Relaxed surfaces of AlAs (P63/mmc)

Miller indices refer to the conventional cell with roughly a = 3.8 Å, c = 6.0 Å. A slab's termination, or an adsorbate's site, needn't be the most stable one. Unless it was free, the lattice is the bulk crystal's, which may come from another functional.

A (10-11) slab (12 Al and 12 As atoms), relaxed in r2SCAN with the first 10 atoms held:
24
Lattice="3.7608 0 0 1.8804 6.7411 0 0 0 29.8414" pbc="T T F"
As 1.88 5.935 11.475
Al 1.88 3.594 12.663
As 1.88 1.253 13.851
Al 1.88 6.178 14.089
As 3.761 4.361 14.327
Al 3.761 2.02 15.515
As 1.88 6.42 16.703
Al 3.761 4.604 16.941
As 1.88 2.788 17.178
Al 1.88 0.447 18.366
Al 1.88 6.356 7.166
As 1.88 4.115 8.033
As 1.88 0.669 8.406
Al 3.761 2.545 8.551
Al 3.761 5.148 9.821
As 3.761 2.759 11.006
Al 1.88 0.979 11.347
As 3.761 4.841 19.561
As 3.761 1.2 19.895
Al 1.88 3.108 19.962
Al 1.88 5.752 21.403
Al 3.761 1.642 22.383
As 1.88 3.335 22.522
As 3.761 6.661 23.008

A (21-30) slab (18 Al and 18 As atoms), relaxed in r2SCAN with the first 12 atoms held:
36
Lattice="5.902 0 0 0 9.9502 0 0 0 24.5889" pbc="T T F"
As 4.427 0 10.653
Al 0 7.818 11.063
Al 2.951 7.818 11.063
As 1.476 5.686 11.474
As 4.427 3.554 11.884
Al 0 1.421 12.294
Al 2.951 1.421 12.294
As 1.476 9.24 12.705
As 4.427 7.107 13.115
Al 0 4.975 13.525
Al 2.951 4.975 13.525
As 1.476 2.843 13.936
As 4.251 8.439 6.297
As 1.284 5.18 7.01
As 4.519 2.164 7.497
Al 2.885 6.901 7.572
Al 5.8 7.116 7.597
Al 3.594 9.93 8.161
Al 0.215 0.945 8.931
As 1.445 8.664 8.961
Al 0.803 4.705 9.364
Al 3.821 3.441 9.504
As 4.371 6.101 9.478
As 1.545 2.475 10.2
As 4.495 0.367 14.388
As 1.419 6.693 15.111
Al 0.869 9.351 15.084
Al 3.752 8.086 15.226
As 4.397 4.13 15.627
Al 3.166 1.898 15.657
Al 0.644 2.863 16.427
Al 2.849 5.677 16.992
Al 5.836 5.891 17.017
As 1.567 0.678 17.091
As 4.235 7.612 17.58
As 1.3 4.353 18.292

A (11-22) slab (14 Al and 14 As atoms), relaxed in r2SCAN with the first 10 atoms held:
28
Lattice="6.514 0 0 0 6.9984 0 0 0 25.0208" pbc="T T F"
Al 0 0.468 10.925
Al 3.257 3.967 10.925
As 4.343 1.712 11.717
As 5.428 5.211 11.717
Al 0 2.956 12.51
Al 3.257 6.456 12.51
As 1.086 0.702 13.303
As 2.171 4.201 13.303
Al 3.257 1.946 14.096
Al 0 5.445 14.096
As 2.626 0.803 6.235
As 5.09 4.301 7.411
Al 4.162 2.145 7.519
Al 3.641 6.174 7.813
Al 1.303 0.97 8.215
As 5.498 0.523 8.667
Al 6.493 4.598 9.408
As 2.076 6.02 9.85
As 1.304 2.638 10.015
As 5.21 3.275 15.005
As 4.438 6.891 15.171
Al 0.021 1.315 15.612
As 1.016 5.389 16.353
Al 5.211 4.943 16.806
Al 2.873 6.737 17.207
Al 2.352 3.768 17.502
As 1.424 1.612 17.61
As 3.888 5.11 18.786

A (10-10) slab (20 Al and 20 As atoms), relaxed in r2SCAN:
40
Lattice="5.902 0 0 0 7.5217 0 0 0 29.1193" pbc="T T F"
As 5.036 3.567 6.606
As 3.799 7.328 6.606
Al 3.483 2.054 7.85
Al 5.351 5.815 7.85
Al 0.23 2.215 8.303
Al 2.702 5.976 8.303
As 1.887 3.756 9.061
As 1.046 7.517 9.061
As 4.431 1.813 10.249
As 4.404 5.574 10.249
Al 0.035 3.692 11.289
Al 3.01 3.684 11.328
Al 5.825 7.445 11.328
Al 2.897 7.453 11.289
As 1.471 1.822 12.351
As 1.462 5.582 12.351
As 4.453 3.718 13.474
As 4.381 7.479 13.474
Al 2.943 1.837 14.541
Al 5.894 1.837 14.542
Al 2.941 5.598 14.542
Al 5.892 5.598 14.541
As 1.502 3.718 15.608
As 1.43 7.479 15.608
As 4.422 1.821 16.732
As 4.413 5.582 16.732
Al 0.058 3.683 17.754
Al 2.986 3.691 17.793
Al 2.874 7.444 17.754
Al 5.848 7.452 17.793
As 1.48 1.812 18.833
As 1.453 5.573 18.833
As 4.838 3.755 20.021
As 3.997 7.516 20.021
Al 3.181 2.214 20.78
Al 5.653 5.975 20.78
Al 0.532 2.053 21.232
Al 2.4 5.814 21.232
As 2.084 3.566 22.476
As 0.848 7.327 22.476
